Relaxed structures from a DFT study of interstitial Ge in Ge (Fd-3m)

They can include metastable forms and reference structures, such as a clean host or a free molecule. Learned potentials proposed many of the starting structures, and made any amorphous part.

A periodic cell (Ge257, charge +2), relaxed in HSE06:
257
Lattice="-11.372 11.372 11.372 11.372 -11.372 11.372 11.372 11.372 -11.372" pbc="T T T"
Ge 9.938 9.962 -7.096
Ge 12.793 7.108 -7.031
Ge 8.498 5.696 -5.655
Ge 14.239 5.661 -5.656
Ge 11.347 8.554 -5.656
Ge 8.518 11.382 -5.675
Ge 7.105 9.947 -4.263
Ge 7.089 4.257 -4.246
Ge 12.788 4.258 -4.247
Ge 9.944 7.102 -4.247
Ge 8.529 2.844 -2.838
Ge 14.217 2.837 -2.835
Ge 5.677 5.689 -2.834
Ge 11.371 5.686 -2.831
Ge 2.84 8.528 -2.842
Ge 8.523 8.532 -2.835
Ge 5.685 11.367 -2.842
Ge 4.354 15.546 -1.512
Ge 7.109 1.423 -1.418
Ge 12.791 1.419 -1.417
Ge 18.461 1.44 -1.429
Ge 4.259 4.267 -1.417
Ge 9.948 4.263 -1.415
Ge 15.631 4.269 -1.419
Ge 1.421 7.107 -1.421
Ge 7.105 7.106 -1.417
Ge 12.793 7.107 -1.414
Ge 4.266 9.944 -1.423
Ge 9.954 9.946 -1.419
Ge 1.426 12.776 -1.428
Ge 7.125 12.775 -1.429
Ge 2.932 16.968 -0.089
Ge 2.867 0.03 -0.024
Ge 8.536 0.005 -0.003
Ge 14.213 0 0.002
Ge 19.87 0.031 0.011
Ge 11.373 2.843 0.002
Ge -0.001 2.855 0
Ge 5.691 2.851 -0.003
Ge 17.049 2.852 0.004
Ge 2.842 5.689 0.001
Ge 8.529 5.688 0.002
Ge 14.214 5.687 0.003
Ge 0 8.526 0.001
Ge 5.685 8.528 0.002
Ge 11.372 8.528 0.003
Ge 2.843 11.36 0
Ge 8.537 11.363 0.004
Ge 5.716 14.184 0.011
Ge 7.124 -1.415 1.427
Ge 12.793 -1.422 1.422
Ge 18.461 -1.415 1.417
Ge 1.421 -1.345 1.422
Ge 4.27 1.439 1.427
Ge 9.954 1.424 1.423
Ge 15.632 1.424 1.42
Ge 1.421 4.271 1.422
Ge 7.109 4.269 1.423
Ge 12.793 4.265 1.422
Ge -1.422 7.107 1.422
Ge 4.263 7.107 1.422
Ge 9.95 7.107 1.422
Ge 1.421 9.943 1.422
Ge 7.109 9.946 1.42
Ge -1.428 12.776 1.427
Ge 4.27 12.776 1.417
Ge 1.421 15.559 1.422
Ge 1.421 18.479 1.421
Ge 8.54 -2.843 2.844
Ge 14.211 -2.844 2.842
Ge 5.716 0.031 2.833
Ge 11.373 0 2.841
Ge 17.049 0.006 2.846
Ge 14.212 2.843 2.842
Ge 2.843 2.855 2.844
Ge 8.537 2.852 2.84
Ge 0 5.689 2.842
Ge 5.685 5.687 2.841
Ge 11.372 5.687 2.84
Ge -2.843 8.528 2.841
Ge 2.842 8.526 2.842
Ge 8.529 8.527 2.842
Ge 14.214 8.528 2.84
Ge -0.001 11.36 2.844
Ge 5.691 11.364 2.846
Ge 2.932 -2.754 2.933
Ge 19.871 -2.818 2.868
Ge -0.025 0.03 2.868
Ge 2.867 14.185 2.868
Ge -0.09 16.968 2.933
Ge 7.124 -4.259 4.271
Ge 12.793 -4.265 4.264
Ge 18.461 -4.27 4.271
Ge 9.956 -1.42 4.266
Ge 15.634 -1.426 4.26
Ge 1.426 1.439 4.271
Ge 7.125 1.44 4.273
Ge 12.795 1.419 4.261
Ge 18.477 1.423 4.261
Ge -1.418 4.267 4.26
Ge 4.266 4.271 4.267
Ge 9.954 4.269 4.262
Ge 15.638 4.263 4.258
Ge 1.421 7.107 4.264
Ge 7.105 7.109 4.261
Ge 12.793 7.107 4.258
Ge -1.424 9.944 4.267
Ge 4.259 9.948 4.26
Ge 9.948 9.952 4.258
Ge 1.416 12.776 4.271
Ge 7.109 12.792 4.261
Ge 4.275 15.625 4.276
Ge 4.354 -1.331 4.355
Ge -1.513 15.546 4.355
Ge 8.536 -5.689 5.692
Ge 14.213 -5.684 5.686
Ge 5.716 -2.853 5.717
Ge 11.373 -2.845 5.686
Ge 17.049 -2.84 5.692
Ge 2.832 0.031 5.717
Ge 8.533 -0.001 5.686
Ge 14.211 -0.009 5.678
Ge 5.685 2.848 5.686
Ge 11.369 2.837 5.678
Ge 17.057 2.844 5.681
Ge -0.003 2.851 5.692
Ge -2.835 5.689 5.678
Ge 2.84 5.687 5.686
Ge 8.523 5.683 5.678
Ge 14.215 5.686 5.675
Ge 0.001 8.528 5.686
Ge 5.677 8.526 5.678
Ge 11.371 8.529 5.675
Ge -2.843 11.367 5.686
Ge 2.845 11.364 5.692
Ge 8.529 11.371 5.681
Ge 0.01 14.184 5.717
Ge 5.696 14.205 5.697
Ge 7.109 -7.104 7.109
Ge 12.791 -7.103 7.105
Ge 4.27 -4.259 7.125
Ge 9.954 -4.263 7.11
Ge 15.632 -4.266 7.11
Ge 1.426 -1.415 7.125
Ge 7.125 -1.414 7.126
Ge 12.795 -1.426 7.105
Ge -1.419 1.423 7.109
Ge 4.272 1.44 7.126
Ge 9.953 1.42 7.106
Ge 15.644 1.403 7.09
Ge -4.247 4.257 7.09
Ge 1.423 4.269 7.11
Ge 7.105 4.268 7.106
Ge 12.798 4.258 7.09
Ge -1.418 7.106 7.106
Ge 4.26 7.109 7.106
Ge 9.944 7.113 7.09
Ge -4.264 9.947 7.106
Ge 1.419 9.946 7.11
Ge 7.089 9.958 7.09
Ge -1.43 12.775 7.126
Ge 4.26 12.792 7.11
Ge 8.529 -8.524 8.53
Ge 14.217 -8.521 8.524
Ge 5.691 -5.689 8.537
Ge 11.373 -5.685 8.53
Ge 2.843 -2.843 8.541
Ge 8.537 -2.846 8.538
Ge -0.003 0.006 8.537
Ge 5.685 -0.001 8.534
Ge 11.369 -0.008 8.524
Ge -2.839 2.844 8.53
Ge 8.518 2.833 8.519
Ge 14.204 2.812 8.498
Ge 2.839 2.852 8.538
Ge -5.656 5.696 8.498
Ge 0.001 5.688 8.53
Ge 5.677 5.683 8.524
Ge 11.347 5.661 8.5
Ge -2.836 8.532 8.524
Ge 2.841 8.527 8.53
Ge 8.498 8.518 8.498
Ge -5.676 11.382 8.519
Ge 0.003 11.363 8.538
Ge 5.68 11.371 8.53
Ge 12.788 -9.933 9.944
Ge 9.948 -7.101 9.949
Ge -1.416 4.263 9.949
Ge 9.938 4.253 9.939
Ge -4.248 7.102 9.944
Ge 7.089 7.113 9.944
Ge 12.793 7.108 9.874
Ge -7.097 9.962 9.939
Ge 4.258 9.952 9.949
Ge 9.859 10.041 9.86
Ge 7.109 -4.263 9.955
Ge 4.266 -1.42 9.957
Ge 9.954 -1.424 9.955
Ge 1.423 1.424 9.955
Ge 7.105 1.42 9.954
Ge 4.262 4.269 9.955
Ge 1.421 7.107 9.951
Ge -1.42 9.946 9.955
Ge 11.347 2.813 11.348
Ge 8.499 5.661 11.348
Ge -5.657 8.554 11.348
Ge 11.282 8.619 11.283
Ge 8.529 -5.685 11.374
Ge 5.685 -2.845 11.374
Ge 2.84 0 11.374
Ge 8.523 -0.008 11.369
Ge 0.001 2.843 11.374
Ge 5.677 2.837 11.369
Ge -2.832 5.686 11.372
Ge 2.839 5.687 11.373
Ge 0.002 8.528 11.373
Ge 5.674 8.529 11.372
Ge 9.944 -9.933 12.789
Ge 7.105 -7.103 12.792
Ge 4.263 -4.265 12.794
Ge 1.421 -1.422 12.794
Ge 7.105 -1.426 12.795
Ge -1.418 1.419 12.792
Ge 4.26 1.419 12.795
Ge -4.248 4.258 12.789
Ge 1.421 4.265 12.794
Ge 7.089 4.258 12.799
Ge -7.031 7.107 12.794
Ge -1.415 7.107 12.794
Ge 4.257 7.107 12.794
Ge 9.873 7.107 12.794
Ge 8.523 -8.521 14.218
Ge 5.685 -5.684 14.214
Ge 0.001 0 14.214
Ge 5.677 -0.009 14.212
Ge -2.836 2.837 14.218
Ge 2.841 2.843 14.213
Ge 8.497 2.812 14.205
Ge -5.657 5.661 14.24
Ge 0.002 5.687 14.214
Ge 5.674 5.686 14.216
Ge 7.109 -4.266 15.633
Ge 4.259 -1.426 15.634
Ge 1.419 1.424 15.633
Ge 7.089 1.403 15.645
Ge -1.42 4.269 15.632
Ge 4.257 4.263 15.638
Ge 0.003 2.852 17.05
Ge 5.691 -2.84 17.05
Ge 2.845 0.006 17.05
Ge 5.68 2.844 17.057
Ge 4.27 -4.27 18.462
Ge 1.416 -1.415 18.462
Ge -1.43 1.44 18.462
Ge 4.26 1.423 18.478
Ge 2.867 -2.818 19.872
Ge 0.01 0.031 19.87

A periodic cell (Ge257), relaxed in r2SCAN:
257
Lattice="-11.352 11.352 11.352 11.352 -11.352 11.352 11.352 11.352 -11.352" pbc="T T T"
Ge 12.737 9.925 -9.891
Ge 9.923 12.772 -9.924
Ge 14.172 8.498 -8.495
Ge 11.325 11.35 -8.491
Ge 9.912 9.921 -7.091
Ge 8.487 5.666 -5.656
Ge 5.683 8.502 -5.681
Ge 11.332 8.499 -5.675
Ge 8.502 11.347 -5.683
Ge 5.677 14.195 -5.676
Ge 4.287 7.049 -4.276
Ge 15.598 7.077 -4.272
Ge 7.099 9.926 -4.263
Ge 12.754 9.924 -4.27
Ge 4.261 12.772 -4.259
Ge 9.914 12.772 -4.271
Ge 9.916 7.088 -4.244
Ge 7.186 4.277 -4.096
Ge 14.179 8.5 -2.864
Ge 5.688 11.349 -2.853
Ge 11.328 11.346 -2.863
Ge 8.494 14.191 -2.854
Ge 2.835 2.834 -2.788
Ge 14.184 2.838 -2.829
Ge 5.679 5.678 -2.788
Ge 11.35 5.676 -2.822
Ge 17.021 5.673 -2.845
Ge 8.508 8.514 -2.825
Ge 8.61 2.933 -2.631
Ge 4.282 9.915 -1.454
Ge 1.41 1.412 -1.386
Ge 7.095 1.419 -1.371
Ge 12.787 1.425 -1.382
Ge 18.447 1.422 -1.421
Ge 4.26 4.254 -1.379
Ge 15.607 4.261 -1.416
Ge 7.102 7.104 -1.386
Ge 12.774 7.1 -1.42
Ge 9.93 9.935 -1.415
Ge 7.092 12.771 -1.421
Ge 4.253 15.611 -1.416
Ge 10.007 4.33 -1.268
Ge 2.872 11.348 -0.054
Ge 8.513 0.001 0.039
Ge 14.203 0 0.019
Ge 19.863 0.002 0.002
Ge -0.008 2.839 0.015
Ge 5.677 2.836 0.041
Ge 17.028 2.84 0
Ge 2.833 5.68 0.016
Ge 14.19 5.681 0.007
Ge 5.675 8.522 0.015
Ge 11.35 8.514 0.004
Ge 8.511 11.354 0.002
Ge 5.674 14.19 0
Ge 2.833 17.027 0.007
Ge 0 19.867 0.004
Ge 2.795 -0.004 0.07
Ge 11.397 2.841 0.07
Ge 8.518 5.718 0.07
Ge 1.469 9.931 1.349
Ge 7.092 -1.426 1.449
Ge 12.772 -1.418 1.432
Ge 4.248 1.419 1.449
Ge 9.94 1.421 1.449
Ge 15.619 1.421 1.429
Ge 1.412 4.261 1.432
Ge 7.095 4.266 1.449
Ge 4.252 7.101 1.432
Ge 7.094 9.943 1.428
Ge 4.251 12.765 1.408
Ge 1.408 15.604 1.412
Ge 7.092 15.599 1.429
Ge 12.804 4.267 1.462
Ge 9.94 7.128 1.461
Ge 4.246 18.413 1.462
Ge 0.052 11.337 2.742
Ge 17.03 -0.004 2.841
Ge 19.857 2.843 2.839
Ge -0.013 5.685 2.837
Ge 2.829 8.526 2.837
Ge 5.67 11.36 2.839
Ge 2.821 14.178 2.831
Ge -0.027 17.005 2.835
Ge 8.516 -2.846 2.853
Ge 5.669 -0.005 2.857
Ge 11.36 -0.003 2.853
Ge 2.828 2.843 2.853
Ge 8.519 2.844 2.857
Ge 14.216 2.842 2.863
Ge 5.671 5.686 2.853
Ge 11.368 5.693 2.857
Ge 8.516 8.54 2.861
Ge 5.671 17.002 2.863
Ge -3.133 11.646 3.928
Ge -1.395 9.909 4.102
Ge -4.239 7.117 4.242
Ge 1.397 12.753 4.242
Ge 9.965 -1.452 4.265
Ge 4.246 -1.429 4.267
Ge 15.614 -1.425 4.26
Ge 1.405 1.42 4.263
Ge 7.103 1.41 4.266
Ge 12.783 1.419 4.265
Ge 18.442 1.421 4.256
Ge -1.429 4.265 4.256
Ge 4.247 4.266 4.265
Ge 9.943 4.267 4.267
Ge 15.63 4.272 4.26
Ge 1.385 7.129 4.259
Ge 7.093 7.108 4.264
Ge 12.793 7.12 4.261
Ge 4.249 9.942 4.256
Ge 9.944 9.953 4.261
Ge 7.093 12.776 4.257
Ge -1.449 15.598 4.283
Ge 4.241 15.587 4.26
Ge 1.393 18.425 4.261
Ge 8.519 -5.683 5.68
Ge 11.403 -2.89 5.667
Ge 5.672 -2.849 5.677
Ge 2.826 -0.003 5.675
Ge 8.533 -0.02 5.672
Ge 14.196 -0.006 5.68
Ge -0.013 2.844 5.675
Ge 5.675 2.838 5.672
Ge 11.362 2.841 5.677
Ge -2.848 5.686 5.674
Ge 2.817 5.697 5.666
Ge 8.517 5.687 5.675
Ge 14.209 5.694 5.674
Ge -5.651 8.539 5.689
Ge 5.669 8.526 5.675
Ge 11.366 8.533 5.677
Ge -0.048 8.562 5.68
Ge 2.828 11.361 5.674
Ge 8.518 11.363 5.669
Ge -0.025 14.163 5.689
Ge 5.67 14.189 5.676
Ge 2.82 17.008 5.674
Ge -3.358 11.872 6.299
Ge -5.09 13.604 6.303
Ge 9.952 -4.27 7.092
Ge 7.099 -1.427 7.086
Ge 12.783 -1.438 7.092
Ge 4.25 1.42 7.085
Ge 9.941 1.414 7.086
Ge -4.268 4.266 7.091
Ge 1.406 4.27 7.085
Ge 7.094 4.263 7.085
Ge 12.788 4.268 7.08
Ge -7.082 7.112 7.1
Ge -1.44 7.111 7.095
Ge 4.243 7.108 7.085
Ge 9.941 7.112 7.082
Ge 1.403 9.954 7.095
Ge 7.094 9.951 7.081
Ge 4.248 12.781 7.091
Ge 1.401 15.595 7.1
Ge 7.093 15.605 7.093
Ge -4.344 9.895 7.276
Ge -7.116 12.68 7.256
Ge -1.381 12.857 7.276
Ge 11.384 -5.696 8.489
Ge 14.209 -2.871 8.489
Ge 8.523 -2.842 8.505
Ge 5.675 -0.002 8.494
Ge 11.355 -0.01 8.505
Ge 2.828 2.846 8.494
Ge 8.516 2.839 8.494
Ge 14.193 2.844 8.507
Ge -5.677 5.682 8.523
Ge -0.015 5.689 8.502
Ge 5.667 5.685 8.494
Ge 11.365 5.686 8.488
Ge -8.515 8.516 8.53
Ge 2.824 8.529 8.502
Ge 8.519 8.537 8.489
Ge 5.674 11.371 8.498
Ge 8.516 14.177 8.499
Ge -2.833 8.495 8.572
Ge 0.019 11.346 8.571
Ge -5.771 11.256 8.721
Ge 9.95 -7.12 9.898
Ge 7.095 -4.258 9.917
Ge 12.782 -4.269 9.917
Ge 4.247 -1.436 9.885
Ge 9.93 -1.417 9.932
Ge 1.389 1.422 9.886
Ge 7.09 1.424 9.908
Ge 12.772 1.418 9.917
Ge -1.448 4.264 9.905
Ge 4.248 4.265 9.912
Ge 9.95 4.266 9.885
Ge 1.406 7.108 9.917
Ge 7.091 7.123 9.887
Ge 12.766 7.091 9.932
Ge 9.93 9.935 9.937
Ge 4.25 9.961 9.905
Ge -4.264 7.078 9.97
Ge -1.421 9.934 9.973
Ge -7.168 9.859 10.084
Ge 8.517 -5.71 11.298
Ge 5.66 -2.832 11.326
Ge 11.361 -2.848 11.328
Ge 2.797 -0.029 11.269
Ge 8.499 0.015 11.343
Ge -0.04 2.835 11.299
Ge 5.669 2.844 11.322
Ge 11.346 2.854 11.326
Ge 2.824 5.689 11.324
Ge 8.542 5.715 11.269
Ge 5.678 8.553 11.3
Ge -2.838 5.663 11.37
Ge -5.68 8.469 11.422
Ge 0.003 8.51 11.369
Ge 9.934 -4.307 12.701
Ge 4.187 1.398 12.666
Ge 1.349 4.274 12.695
Ge 7.116 4.325 12.667
Ge 4.239 7.163 12.695
Ge 7.1 -7.09 12.76
Ge 4.262 -4.246 12.764
Ge 1.423 -1.415 12.758
Ge 7.064 -1.398 12.756
Ge -1.419 1.423 12.765
Ge 9.913 1.449 12.755
Ge -1.421 7.094 12.784
Ge 9.928 7.09 12.758
Ge 7.09 9.932 12.765
Ge 8.528 -2.889 14.094
Ge 2.755 2.837 14.053
Ge 5.676 5.757 14.054
Ge 5.688 -5.659 14.183
Ge 2.86 -2.811 14.187
Ge 0.012 0.008 14.182
Ge 5.627 0.082 14.199
Ge -2.835 2.835 14.193
Ge 8.434 2.884 14.2
Ge 0.001 5.67 14.189
Ge 2.843 8.513 14.189
Ge 8.505 8.501 14.182
Ge 6.109 2.405 15.287
Ge 4.327 4.185 15.327
Ge 4.267 -1.388 15.635
Ge 1.435 1.435 15.59
Ge -1.414 4.252 15.612
Ge 1.496 7.017 15.606
Ge -4.257 7.083 15.617
Ge 7.078 7.078 15.59
Ge 2.847 0.026 17.048
Ge 0.011 2.83 17.023
Ge 2.973 5.54 16.983
Ge -1.412 1.414 18.441
Ge 1.464 4.226 18.428
Ge 1.425 -1.403 18.46
Ge -0.001 0.005 19.879

A periodic cell (Ge257), relaxed in HSE06:
257
Lattice="-11.372 11.372 11.372 11.372 -11.372 11.372 11.372 11.372 -11.372" pbc="T T T"
Ge 12.796 7.105 -7.092
Ge 9.948 9.953 -7.092
Ge 14.219 5.682 -5.676
Ge 11.372 8.529 -5.673
Ge 8.524 11.376 -5.677
Ge 5.688 14.213 -5.689
Ge 7.103 4.261 -4.257
Ge 12.788 4.261 -4.262
Ge 9.943 7.101 -4.265
Ge 7.103 9.946 -4.262
Ge 4.248 7.105 -4.249
Ge 2.856 14.194 -2.856
Ge 8.527 2.84 -2.839
Ge 14.209 2.845 -2.843
Ge 5.682 5.685 -2.839
Ge 11.368 5.685 -2.843
Ge 2.833 8.529 -2.834
Ge 8.528 8.526 -2.843
Ge 5.688 11.366 -2.843
Ge 18.387 1.514 -1.455
Ge 4.356 15.544 -1.455
Ge 7.106 1.421 -1.418
Ge 12.789 1.423 -1.42
Ge 4.263 4.264 -1.418
Ge 9.949 4.264 -1.42
Ge 15.604 4.297 -1.426
Ge 1.415 7.107 -1.416
Ge 7.107 7.106 -1.42
Ge 12.784 7.117 -1.425
Ge 4.265 9.947 -1.421
Ge 9.96 9.941 -1.425
Ge 1.428 12.787 -1.426
Ge 7.139 12.761 -1.426
Ge 19.804 0.097 -0.087
Ge 2.939 16.962 -0.087
Ge 8.53 0 0
Ge 14.21 0.004 0.001
Ge 5.691 2.849 0.004
Ge 11.37 2.845 0.001
Ge 17.006 2.895 0.004
Ge 2.843 5.687 0
Ge 8.531 5.688 0.001
Ge 14.195 5.706 0
Ge 0 8.529 0.005
Ge 5.687 8.528 0.001
Ge 11.372 8.529 0.002
Ge 2.846 11.368 0
Ge 8.548 11.353 0
Ge 0.008 14.203 0.002
Ge 5.738 14.163 0.004
Ge 0.914 18.986 0.803
Ge 7.111 -1.42 1.422
Ge 12.792 -1.421 1.422
Ge 18.463 -1.38 1.393
Ge 4.273 1.43 1.427
Ge 9.95 1.422 1.422
Ge 15.622 1.434 1.421
Ge 21.281 1.438 1.394
Ge 1.422 4.269 1.422
Ge 7.112 4.27 1.425
Ge 12.788 4.27 1.422
Ge -1.423 7.108 1.422
Ge 4.265 7.108 1.422
Ge 9.951 7.108 1.423
Ge 1.422 9.95 1.422
Ge 7.112 9.945 1.422
Ge -1.423 12.79 1.422
Ge 4.277 12.78 1.421
Ge 1.463 15.62 1.393
Ge 4.28 18.438 1.393
Ge 1.538 -1.304 1.537
Ge -1.539 18.362 1.537
Ge 8.531 -2.842 2.842
Ge 14.212 -2.844 2.842
Ge 5.697 0.006 2.846
Ge 11.371 -0.001 2.841
Ge 17.043 0.011 2.841
Ge 8.534 2.847 2.844
Ge 14.206 2.849 2.845
Ge 2.848 2.855 2.846
Ge 0.001 5.688 2.842
Ge 5.689 5.692 2.844
Ge 11.37 5.688 2.846
Ge -2.842 8.53 2.841
Ge 2.841 8.529 2.841
Ge 8.531 8.527 2.846
Ge -0.002 11.37 2.842
Ge 5.692 11.364 2.845
Ge 2.853 14.201 2.841
Ge 2.911 -2.874 2.884
Ge 19.833 -2.811 2.883
Ge -0.032 0.069 2.884
Ge 0.031 16.99 2.884
Ge 7.11 -4.26 4.262
Ge 12.792 -4.264 4.264
Ge 18.437 -4.276 4.296
Ge 4.307 -1.41 4.296
Ge 9.951 -1.421 4.264
Ge 15.633 -1.425 4.262
Ge 7.114 1.429 4.266
Ge 12.792 1.417 4.26
Ge 18.479 1.422 4.261
Ge 1.433 1.464 4.296
Ge -1.418 4.268 4.262
Ge 4.271 4.272 4.266
Ge 9.954 4.265 4.267
Ge 15.637 4.264 4.263
Ge -4.261 7.109 4.26
Ge 1.421 7.109 4.264
Ge 7.107 7.112 4.267
Ge 12.794 7.107 4.266
Ge -1.422 9.949 4.264
Ge 4.26 9.949 4.26
Ge 9.949 9.951 4.266
Ge 1.417 12.79 4.262
Ge 7.107 12.794 4.263
Ge -1.434 15.594 4.296
Ge 4.265 15.636 4.261
Ge 8.53 -5.678 5.679
Ge 14.212 -5.685 5.686
Ge 5.71 -2.841 5.708
Ge 11.372 -2.843 5.685
Ge 17.033 -2.844 5.707
Ge 2.851 0.009 5.69
Ge 8.531 0 5.686
Ge 14.213 -0.008 5.679
Ge 5.687 2.844 5.688
Ge 11.375 2.834 5.682
Ge 0.001 2.868 5.708
Ge -2.836 5.688 5.679
Ge 2.842 5.689 5.686
Ge 8.528 5.685 5.684
Ge 14.217 5.684 5.685
Ge -5.678 8.526 5.682
Ge 0 8.529 5.685
Ge 5.677 8.533 5.682
Ge 11.372 8.529 5.686
Ge -2.843 11.37 5.686
Ge 2.835 11.371 5.679
Ge 8.526 11.374 5.685
Ge -5.688 14.214 5.688
Ge -0.002 14.191 5.708
Ge 5.683 14.217 5.683
Ge -2.852 17.049 5.69
Ge 7.102 -7.092 7.094
Ge 12.791 -7.105 7.106
Ge 4.268 -4.259 7.11
Ge 9.951 -4.263 7.107
Ge 1.428 -1.414 7.107
Ge 7.124 -1.418 7.123
Ge 12.792 -1.423 7.107
Ge -1.417 1.425 7.11
Ge 4.268 1.426 7.115
Ge 9.952 1.419 7.106
Ge 15.641 1.406 7.094
Ge 12.802 4.249 7.099
Ge -4.25 4.26 7.094
Ge 1.424 4.281 7.123
Ge 7.109 4.266 7.109
Ge -7.092 7.099 7.099
Ge -1.42 7.108 7.107
Ge 4.261 7.11 7.106
Ge 9.949 7.107 7.104
Ge -4.262 9.949 7.106
Ge 1.419 9.95 7.107
Ge 7.091 9.96 7.099
Ge -7.109 12.792 7.109
Ge -1.425 12.777 7.123
Ge 4.249 12.799 7.094
Ge 8.515 -8.507 8.516
Ge 14.214 -8.525 8.527
Ge 5.684 -5.68 8.529
Ge 11.37 -5.683 8.528
Ge 2.843 -2.839 8.529
Ge 8.538 -2.843 8.538
Ge 0.003 0.001 8.529
Ge 5.689 0.001 8.533
Ge 11.373 -0.002 8.528
Ge -2.837 2.841 8.529
Ge 2.844 2.846 8.533
Ge 8.529 2.839 8.527
Ge -5.665 5.673 8.516
Ge 0 5.696 8.538
Ge 5.682 5.686 8.527
Ge 11.37 5.666 8.505
Ge -2.841 8.528 8.528
Ge 2.84 8.53 8.528
Ge 8.508 8.528 8.505
Ge -5.682 11.372 8.527
Ge -0.001 11.363 8.538
Ge 5.664 11.386 8.516
Ge 12.78 -9.935 9.943
Ge 9.943 -7.1 9.946
Ge 9.963 4.25 9.943
Ge 12.868 7.032 9.872
Ge -4.258 7.101 9.946
Ge 7.092 7.121 9.943
Ge -7.093 9.938 9.943
Ge 4.257 9.958 9.946
Ge 9.875 10.026 9.872
Ge 7.106 -4.261 9.952
Ge 4.264 -1.42 9.952
Ge 9.956 -1.421 9.956
Ge 1.423 1.422 9.952
Ge 7.108 1.422 9.954
Ge -1.418 4.264 9.952
Ge 4.265 4.266 9.954
Ge 1.421 7.113 9.956
Ge -1.422 9.945 9.956
Ge 8.501 5.658 11.334
Ge -8.502 11.4 11.333
Ge 11.363 -8.517 11.374
Ge 8.525 -5.681 11.372
Ge 5.684 -2.841 11.373
Ge 2.841 -0.002 11.373
Ge 8.529 -0.001 11.372
Ge 0.001 2.842 11.373
Ge 5.68 2.837 11.376
Ge -2.839 5.683 11.372
Ge 2.842 5.686 11.372
Ge -5.675 8.521 11.374
Ge 0 8.529 11.377
Ge 5.674 8.538 11.374
Ge 10.458 9.444 12.174
Ge 7.095 -7.093 12.793
Ge 4.259 -4.259 12.794
Ge 1.42 -1.422 12.795
Ge 7.107 -1.421 12.794
Ge -1.416 1.416 12.794
Ge 4.259 1.417 12.797
Ge -4.251 4.252 12.793
Ge 1.421 4.264 12.794
Ge 7.099 4.256 12.799
Ge -1.421 7.107 12.794
Ge 4.26 7.107 12.794
Ge 8.518 -8.514 14.213
Ge 5.68 -5.677 14.217
Ge 2.84 -2.841 14.218
Ge 0.001 -0.002 14.218
Ge 5.682 -0.005 14.216
Ge -2.835 2.837 14.217
Ge 2.837 2.839 14.216
Ge 8.523 2.831 14.218
Ge -5.672 5.676 14.213
Ge 0 5.688 14.213
Ge 5.674 5.681 14.218
Ge 4.264 -1.425 15.639
Ge 1.417 1.422 15.639
Ge 7.1 1.415 15.638
Ge -1.421 4.269 15.632
Ge 4.257 4.258 15.638
Ge 2.843 0.001 17.056
Ge -0.004 2.852 17.054
Ge 1.422 -1.42 18.476
Ge -1.431 1.437 18.471
Ge 2.863 -2.842 19.877
Ge 0.001 0.02 19.877
